Relaxed crystal structures

Lu2ScO3 (Pmmn), relaxed in r2SCAN:
{"group": "Pmmn", "origin": 2, "cell": {"a": 3.576, "b": 10.527, "c": 5.083}, "sites": [["Sc", "2a", 0.25, 0.25, 0.1955], ["Lu", "4e", 0.25, 0.5754, 0.264], ["O", "2b", 0.25, 0.75, 0.0169], ["O", "4e", 0.25, 0.1094, 0.4906]]}

LaPd2O3 (Pmmn), relaxed in r2SCAN:
{"group": "Pmmn", "origin": 2, "cell": {"a": 4.372, "b": 10.205, "c": 3.968}, "sites": [["La", "2a", 0.25, 0.25, 0.3636], ["Pd", "4e", 0.25, 0.5813, 0.1392], ["O", "2b", 0.25, 0.75, 0.4058], ["O", "4e", 0.25, 0.4027, 0.8832]]}

LiNd2O3 (Pmmn), relaxed in r2SCAN:
{"group": "Pmmn", "origin": 2, "cell": {"a": 3.482, "b": 14.298, "c": 3.515}, "sites": [["Li", "2a", 0.25, 0.25, 0.3495], ["Nd", "4e", 0.25, 0.5946, 0.2474], ["O", "2b", 0.25, 0.75, 0.3799], ["O", "4e", 0.25, 0.4123, 0.25]]}

La2ScO3 (Immm), relaxed in PBEsol:
{"group": "Immm", "cell": {"a": 3.557, "b": 3.994, "c": 13.115}, "sites": [["La", "4i", 0, 0, 0.3477], ["Sc", "2a", 0, 0, 0], ["O", "2d", 0.5, 0, 0.5], ["O", "4i", 0, 0, 0.1615]]}

CaSc2O3 (Immm), relaxed in r2SCAN:
{"group": "Immm", "cell": {"a": 3.195, "b": 4.557, "c": 9.671}, "sites": [["Ca", "2a", 0, 0, 0], ["Sc", "4i", 0, 0, 0.3339], ["O", "2d", 0.5, 0, 0.5], ["O", "4j", 0.5, 0, 0.1761]]}

TlHg2O3 (Pmmn), relaxed in PBEsol:
{"group": "Pmmn", "origin": 2, "cell": {"a": 5.459, "b": 10.336, "c": 3.602}, "sites": [["Tl", "2a", 0.25, 0.25, 0.448], ["Hg", "4e", 0.25, 0.5813, 0.1705], ["O", "2b", 0.25, 0.75, 0.4743], ["O", "4e", 0.25, 0.3967, 0.969]]}

LiCu2O3 (Pmmn), relaxed in r2SCAN:
{"group": "Pmmn", "origin": 2, "cell": {"a": 3.75, "b": 9.293, "c": 3.321}, "sites": [["Li", "2a", 0.25, 0.25, 0.3024], ["Cu", "4e", 0.25, 0.5899, 0.1943], ["O", "2b", 0.25, 0.75, 0.5175], ["O", "4e", 0.25, 0.4193, 0.8883]]}

NaCu2O3 (Pmmn), relaxed in r2SCAN:
{"group": "Pmmn", "origin": 2, "cell": {"a": 3.761, "b": 10.162, "c": 3.742}, "sites": [["Na", "2a", 0.25, 0.25, 0.3313], ["Cu", "4e", 0.25, 0.5917, 0.1375], ["O", "2b", 0.25, 0.75, 0.3609], ["O", "4e", 0.25, 0.4268, 0.9206]]}

LiAg2O3 (Pmmn), relaxed in r2SCAN:
{"group": "Pmmn", "origin": 2, "cell": {"a": 4.125, "b": 9.917, "c": 3.457}, "sites": [["Li", "2a", 0.25, 0.25, 0.2598], ["Ag", "4e", 0.25, 0.5882, 0.2198], ["O", "2b", 0.25, 0.75, 0.5774], ["O", "4e", 0.25, 0.4136, 0.8781]]}

LiCu2O3 (C2/m), relaxed in r2SCAN:
{"group": "C2/m", "cell": {"a": 5.535, "b": 8.26, "c": 5.622, "beta": 119.61}, "sites": [["Li", "4g", 0, 0.3409, 0], ["Cu", "2a", 0, 0, 0], ["Cu", "2d", 0, 0.5, 0.5], ["Cu", "4h", 0, 0.1674, 0.5], ["O", "4i", 0.1673, 0, 0.7644], ["O", "8j", 0.1805, 0.3396, 0.7502]]}

LiCu2O3 (I-4m2), relaxed in r2SCAN:
{"group": "I-4m2", "cell": {"a": 2.865, "c": 14.803}, "sites": [["Li", "2c", 0, 0.5, 0.25], ["Cu", "4f", 0, 0.5, 0.9127], ["O", "2a", 0, 0, 0], ["O", "4e", 0, 0, 0.166]]}

LiCu2O3 (Cc), relaxed in r2SCAN:
{"group": "Cc", "cell": {"a": 4.755, "b": 9.683, "c": 5.011, "beta": 101.75}, "sites": [["Li", "4a", 0, 0.0927, 0], ["Cu", "4a", 0.0106, 0.4186, 0.0088], ["Cu", "4a", 0.014, 0.2504, 0.5046], ["O", "4a", 0.2305, 0.4626, 0.7567], ["O", "4a", 0.2756, 0.1313, 0.745], ["O", "4a", 0.2911, 0.2084, 0.2767]]}
